Relaxed surfaces of CsIn2SbAs (Pmmn)

Miller indices refer to the conventional cell with roughly a = 5.1 Å, b = 4.5 Å, c = 14.9 Å. A slab's termination, or an adsorbate's site, needn't be the most stable one. Unless it was free, the lattice is the bulk crystal's, which may come from another functional.

A (001) slab (4 As, 4 Cs, 8 In and 4 Sb atoms), relaxed in r2SCAN+rVV10 with the first 6 atoms held:
20
Lattice="6.7715 0 0 0.8247 6.7211 0 0 0 31.2297" pbc="T T F"
As 1.693 0 13.143
As 5.491 3.361 13.143
Cs 5.079 0 15.186
Cs 2.105 3.361 15.186
Sb 1.693 0 17.405
Sb 5.491 3.361 17.405
Cs 1.693 0 8.557
As 5.079 0 10.232
As 2.105 3.361 10.232
In 6.948 1.714 11.519
In 4.034 5.007 11.519
In 3.589 1.677 11.846
In 0.622 5.044 11.846
In 3.591 1.679 18.944
In 0.62 5.042 18.944
In 0.225 1.659 19.274
In 3.986 5.062 19.274
Sb 5.079 0 20.815
Sb 2.105 3.361 20.815
Cs 5.491 3.361 22.524

A (001) slab (2 As, 2 Cs, 4 In and 2 Sb atoms), relaxed in r2SCAN+rVV10 with the first 3 atoms held:
10
Lattice="4.4871 0 0 0 5.0714 0 0 0 29.0115" pbc="T T F"
In 1.122 3.804 11.859
As 1.122 1.268 13.143
Cs 3.365 3.804 15.186
Cs 1.122 1.268 8.584
As 3.365 3.804 10.193
In 3.365 1.268 11.547
Sb 1.122 1.268 17.281
In 1.122 3.804 18.908
In 3.365 1.268 19.193
Sb 3.365 3.804 20.756

A (102) slab (12 As, 12 Cs, 24 In and 12 Sb atoms), relaxed in r2SCAN+rVV10:
60
Lattice="8.9742 0 0 4.4871 17.983 0 0 0 28.49" pbc="T T F"
In 1.123 3.737 7.642
As 3.257 11.721 7.898
As 7.967 11.719 7.939
In 10.109 13.615 8.401
In 5.608 12.681 8.507
In 5.642 4.335 8.597
Cs 10.11 8.806 8.643
Cs 5.616 8.589 8.751
Sb 3.182 5.496 9.157
Sb 8.092 5.522 9.164
Sb 5.635 1.476 9.412
Sb 1.112 1.128 9.559
In 3.25 2.877 10.359
In 7.991 2.919 10.407
In 3.241 11.8 10.542
In 7.979 11.835 10.583
Cs 7.9 16.108 10.637
Cs 12.294 16.112 10.67
As 5.598 13.071 11.352
As 10.117 13.044 11.727
As 3.357 9.264 11.794
As 7.867 9.292 11.771
In 5.625 1.389 12.391
In 1.127 1.254 12.465
Cs 5.604 6.113 12.533
Cs 10.114 6.129 12.534
In 5.589 10.63 12.644
In 10.124 10.553 12.749
Sb 3.343 2.978 13.332
Sb 7.895 2.901 13.398
Sb 5.651 16.663 13.931
Sb 10.052 16.726 13.87
In 7.835 9.09 14.521
In 3.396 9.013 14.626
Cs 3.382 13.529 14.734
Cs 7.845 13.508 14.737
In 3.377 0.41 14.804
In 7.841 0.248 14.858
As 7.843 6.6 15.541
As 5.628 10.378 15.477
As 10.092 10.351 15.499
As 3.386 6.572 15.918
Cs 1.082 3.531 16.621
Cs 5.665 3.533 16.598
In 5.744 7.842 16.727
In 9.98 7.808 16.686
In 9.959 16.715 16.859
In 5.74 16.77 16.905
Sb 3.388 0.534 17.712
Sb 7.833 0.186 17.834
Sb 9.86 14.122 18.122
Sb 5.804 14.154 18.112
Cs 3.368 11.053 18.521
Cs 7.847 10.836 18.63
In 12.314 15.31 18.659
In 3.377 6.961 18.764
In 7.852 6.026 18.866
As 9.992 7.925 19.329
As 5.729 7.92 19.371
In 7.858 15.916 19.641
